Relaxed structures: ScCuSnS3

In ScCuSnS3, a fraction x of the Cu atoms was replaced by Ag. Every composition used one cell of 12 atoms with 2 of these sites, and the atoms and the lattice relaxed.

ScCuSnS3 (Cmc21), relaxed in r2SCAN+rVV10:
{"group": "Cmc2_1", "cell": {"a": 3.785, "b": 12.917, "c": 9.771}, "sites": [["Cu", "4a", 0, 0.0396, 0.9996], ["S", "4a", 0, 0.1274, 0.7948], ["S", "4a", 0, 0.1402, 0.1898], ["S", "4a", 0, 0.4339, 0.994], ["Sc", "4a", 0, 0.4983, 0.7434], ["Sn", "4a", 0, 0.2319, 0.5605]]}

ScCuSnS3 (Cmc21), relaxed in LC-ωPBE:
{"group": "Cmc2_1", "cell": {"a": 3.787, "b": 12.928, "c": 9.787}, "sites": [["Cu", "4a", 0, 0.0419, 0.0003], ["S", "4a", 0, 0.1239, 0.7901], ["S", "4a", 0, 0.1415, 0.1917], ["S", "4a", 0, 0.437, 0.9943], ["Sc", "4a", 0, 0.4951, 0.7413], ["Sn", "4a", 0, 0.2282, 0.5646]]}

Sc2CuAgSn2S6 (Cm), relaxed in PBEsol:
{"group": "Cm", "cell": {"a": 13.095, "b": 3.758, "c": 9.956, "beta": 90.77}, "sites": [["Ag", "2a", 0.1318, 0, 0.9993], ["Cu", "2a", 0.4464, 0.5, 0.4991], ["S", "2a", 0.05, 0.5, 0.5005], ["S", "2a", 0.1039, 0, 0.2311], ["S", "2a", 0.1303, 0, 0.7632], ["S", "2a", 0.341, 0.5, 0.3155], ["S", "2a", 0.3643, 0.5, 0.7021], ["S", "2a", 0.4405, 0, 0.0022], ["Sc", "2a", 0.0001, 0.5, 0.7494], ["Sc", "2a", 0.4751, 0, 0.2657], ["Sn", "2a", 0.2142, 0, 0.459], ["Sn", "2a", 0.3023, 0.5, 0.9486]]}

Sc2CuAgSn2S6 (Cm), relaxed in r2SCAN+rVV10:
{"group": "Cm", "cell": {"a": 13.296, "b": 3.774, "c": 10.092, "beta": 90.55}, "sites": [["Ag", "2a", 0.1422, 0, 0.0029], ["Cu", "2a", 0.4377, 0.5, 0.4997], ["S", "2a", 0.044, 0.5, 0.5016], ["S", "2a", 0.102, 0, 0.7731], ["S", "2a", 0.1311, 0, 0.2372], ["S", "2a", 0.3407, 0.5, 0.6849], ["S", "2a", 0.3693, 0.5, 0.2884], ["S", "2a", 0.4423, 0, 0.9957], ["Sc", "2a", 0.004, 0.5, 0.2498], ["Sc", "2a", 0.4733, 0, 0.7344], ["Sn", "2a", 0.204, 0, 0.5498], ["Sn", "2a", 0.3094, 0.5, 0.0466]]}

Sc2CuAgSn2S6 (Cm), relaxed in LC-ωPBE:
{"group": "Cm", "cell": {"a": 13.628, "b": 3.739, "c": 10.121, "beta": 90.38}, "sites": [["Ag", "2a", 0.1524, 0, 0.998], ["Cu", "2a", 0.4311, 0.5, 0.5008], ["S", "2a", 0.0414, 0.5, 0.5018], ["S", "2a", 0.0954, 0, 0.7749], ["S", "2a", 0.1312, 0, 0.2325], ["S", "2a", 0.343, 0.5, 0.69], ["S", "2a", 0.3782, 0.5, 0.2835], ["S", "2a", 0.4415, 0, 0.9967], ["Sc", "2a", 0.0101, 0.5, 0.2473], ["Sc", "2a", 0.4679, 0, 0.7333], ["Sn", "2a", 0.1886, 0, 0.5555], ["Sn", "2a", 0.3191, 0.5, 0.0499]]}

ScAgSnS3 (Cmc21), relaxed in PBEsol:
{"group": "Cmc2_1", "cell": {"a": 3.727, "b": 13.654, "c": 10.105}, "sites": [["Ag", "4a", 0, 0.1559, 0.001], ["S", "4a", 0, 0.1112, 0.7741], ["S", "4a", 0, 0.144, 0.2355], ["S", "4a", 0, 0.4564, 0.9995], ["Sc", "4a", 0, 0.482, 0.7424], ["Sn", "4a", 0, 0.1777, 0.5296]]}

ScAgSnS3 (Cmc21), relaxed in r2SCAN:
{"group": "Cmc2_1", "cell": {"a": 3.759, "b": 14.132, "c": 10.23}, "sites": [["Ag", "4a", 0, 0.1655, 0.9983], ["S", "4a", 0, 0.1106, 0.7749], ["S", "4a", 0, 0.1366, 0.2304], ["S", "4a", 0, 0.4558, 0.0008], ["Sc", "4a", 0, 0.4837, 0.7446], ["Sn", "4a", 0, 0.1709, 0.533]]}

ScAgSnS3 (Cmc21), relaxed in r2SCAN+rVV10:
{"group": "Cmc2_1", "cell": {"a": 3.739, "b": 13.806, "c": 10.22}, "sites": [["Ag", "4a", 0, 0.1614, 0.9994], ["S", "4a", 0, 0.1128, 0.7733], ["S", "4a", 0, 0.141, 0.2335], ["S", "4a", 0, 0.4576, 0.0006], ["Sc", "4a", 0, 0.4833, 0.7449], ["Sn", "4a", 0, 0.1737, 0.5304]]}
